Relaxed structures: Pnma YAlO3(100) on P2/c ScTaO4(110)

1 cell of YAlO3(100) on 1 of ScTaO4(110), with [001] along [001]; the film is strained by +1.3% and −1.4% in the plane and +0.2% along its normal. The learned potential PET-MAD placed the film on the substrate, for up to three pairs of terminations. DFT then relaxed up to 6 Å on each side of the interface, with the rest of the substrate held and the rest of the film rigid, and the same atoms of each slab alone.

The interface (14 Al, 82 O, 10 Sc, 10 Ta and 14 Y atoms), relaxed in r2SCAN+rVV10:
130
Lattice="5.1084 0 0 -0.1221 7.4342 0 0 0 50.4" pbc="T T F"
O 1.364 0.898 6.813
O 1.822 4.347 6.876
Sc 1.596 6.354 7.446
Ta 1.345 2.64 7.556
O 4.725 3.022 7.969
O 3.352 6.916 8.067
O 2.232 2.359 9.191
O 0.611 6.033 9.204
Sc 4.025 3.192 9.84
Ta 4.027 6.923 9.792
O 4.88 1.213 10.04
O 3.115 5.03 10.075
O 2.382 7.325 10.845
O 0.668 3.717 10.892
Sc 1.496 1.682 11.105
Ta 1.472 5.409 11.107
O 4.951 6.382 11.636
O 3.219 2.675 11.76
O 2.223 5.328 12.834
O 0.537 1.627 12.934
Ta 4.014 2.616 13.47
Sc 3.953 6.332 13.471
O 3.092 0.713 13.708
O 4.777 4.335 13.675
O 2.383 2.98 14.533
O 0.575 6.793 14.566
Ta 1.46 1.078 14.771
Sc 1.399 4.796 14.77
O 4.937 2.066 15.307
O 3.13 5.8 15.407
O 2.223 0.995 16.5
O 0.415 4.729 16.6
Sc 3.953 1.999 17.136
Ta 3.892 5.717 17.136
O 4.777 0.002 17.34
O 2.97 3.815 17.373
O 0.575 2.46 18.232
O 2.261 6.082 18.199
Sc 1.399 0.463 18.436
Ta 1.338 4.179 18.437
O 4.815 5.168 18.972
O 3.129 1.467 19.072
O 2.092 4.114 20.167
O 0.409 0.403 20.252
Ta 3.886 1.368 20.794
Sc 3.842 5.099 20.78
O 4.654 3.086 21.013
O 2.86 6.899 21.032
O 2.241 1.768 21.825
O 0.439 5.564 21.917
Sc 1.236 3.568 22.108
Ta 1.241 7.289 22.116
O 4.797 0.782 22.664
O 3.039 4.471 22.713
O 2.005 7.27 23.786
O 0.399 3.602 24.008
Ta 3.74 4.167 24.397
Sc 3.942 0.391 24.469
O 2.995 2.448 24.971
O 4.68 5.929 25.295
O 2.373 5.113 25.383
O 0.125 1.434 25.749
Y 1.195 3.493 26.23
O 3.201 0.078 26.558
Al 3.75 1.866 26.794
O 4.166 3.767 26.778
Al 3.495 5.667 26.759
Y 0.933 7.282 26.884
O 2.2 2.23 27.77
O 2.07 5.213 27.839
O 4.62 5.947 28.224
O 4.713 1.562 28.324
Y 3.562 3.751 29.074
O 1.573 0.008 29.195
Al 1.123 1.861 29.343
Al 1.05 5.579 29.36
O 0.647 3.726 29.509
Y 3.767 0.021 29.673
O 2.625 2.19 30.448
O 2.564 5.264 30.47
O 0.086 1.532 30.941
O -0.007 5.927 30.91
Y 1.157 3.719 31.741
O 3.275 0.007 31.914
Al 3.669 1.867 32.026
Al 3.607 5.584 32.026
O 4.063 3.728 32.138
Y 1.072 0.015 32.311
O 2.159 2.196 33.121
O 2.109 5.251 33.127
O 4.724 1.534 33.585
O 4.652 5.913 33.588
Y 3.566 3.732 34.399
O 1.569 0.011 34.572
Al 1.115 1.867 34.685
Al 1.054 5.585 34.684
O 0.66 3.724 34.797
Y 3.772 0.002 34.969
O 2.615 2.199 35.783
O 2.563 5.255 35.782
O 0.071 1.538 36.247
O -0.001 5.917 36.243
Y 1.157 3.719 37.058
O 3.275 0.007 37.231
Al 3.669 1.867 37.343
Al 3.607 5.584 37.343
O 4.063 3.728 37.455
Y 1.072 0.015 37.628
O 2.159 2.196 38.438
O 2.109 5.251 38.444
O 4.734 1.533 38.902
O 4.662 5.914 38.906
Y 3.575 3.735 39.692
O 1.562 0.009 39.936
Al 1.109 1.886 40.025
Al 1.051 5.566 40.025
O 0.659 3.724 40.142
Y 3.823 0.003 40.321
O 2.647 2.181 41.02
O 2.591 5.277 41.024
O 0.064 1.563 41.628
O -0.012 5.889 41.629
Y 1.144 3.712 42.504
Al 3.557 1.958 42.571
Al 3.501 5.489 42.578
O 3.494 0.01 42.66
O 4.06 3.727 42.843
Y 1.159 7.428 42.957
O 2.042 1.972 43.584
O 1.989 5.455 43.591

The strained slab of Pnma YAlO3(100) alone (14 Al, 42 O and 14 Y atoms), relaxed in r2SCAN+rVV10:
70
Lattice="5.1084 0 0 -0.1221 7.4342 0 0 0 32" pbc="T T F"
O 0.184 1.772 7.11
O 0.116 5.718 7.106
Y 0.949 3.749 7.735
O 3.285 0.014 7.841
O 3.839 3.732 8.025
Al 3.786 1.78 8.118
Al 3.72 5.689 8.113
Y 1.093 0.033 8.172
O 2.168 2.171 9.049
O 2.12 5.291 9.05
O 4.692 1.562 9.668
O 4.623 5.894 9.668
Y 3.517 3.738 10.36
O 1.565 0.017 10.542
Al 1.121 1.853 10.662
O 0.672 3.732 10.726
Al 1.056 5.611 10.664
Y 3.759 0.007 10.999
O 2.609 2.203 11.767
O 2.557 5.264 11.764
O 0.078 1.555 12.258
O 0.006 5.914 12.256
Y 1.15 3.726 13.052
O 3.269 0.013 13.225
Al 3.663 1.874 13.337
Al 3.601 5.591 13.337
O 4.056 3.734 13.449
Y 1.066 0.022 13.622
O 2.152 2.202 14.432
O 2.102 5.258 14.438
O 4.717 1.541 14.896
O 4.645 5.919 14.899
Y 3.559 3.739 15.71
O 1.563 0.017 15.883
Al 1.108 1.873 15.996
Al 1.047 5.591 15.995
O 0.653 3.73 16.108
Y 3.766 0.009 16.28
O 2.608 2.206 17.094
O 2.556 5.261 17.093
O 0.064 1.544 17.558
O -0.008 5.924 17.554
Y 1.15 3.726 18.369
O 3.269 0.013 18.542
Al 3.663 1.874 18.654
Al 3.601 5.591 18.654
O 4.056 3.734 18.766
Y 1.066 0.022 18.939
O 2.152 2.202 19.749
O 2.102 5.258 19.755
O 4.727 1.539 20.213
O 4.655 5.921 20.217
Y 3.569 3.741 21.003
O 1.555 0.016 21.247
Al 1.102 1.892 21.336
Al 1.044 5.573 21.336
O 0.652 3.731 21.453
Y 3.817 0.01 21.632
O 2.64 2.188 22.331
O 2.585 5.284 22.335
O 0.057 1.569 22.939
O -0.018 5.895 22.94
Y 1.137 3.719 23.815
Al 3.55 1.965 23.882
Al 3.495 5.495 23.889
O 3.487 0.017 23.971
O 4.053 3.734 24.154
Y 1.275 0.001 24.268
O 2.036 1.979 24.895
O 1.982 5.462 24.902
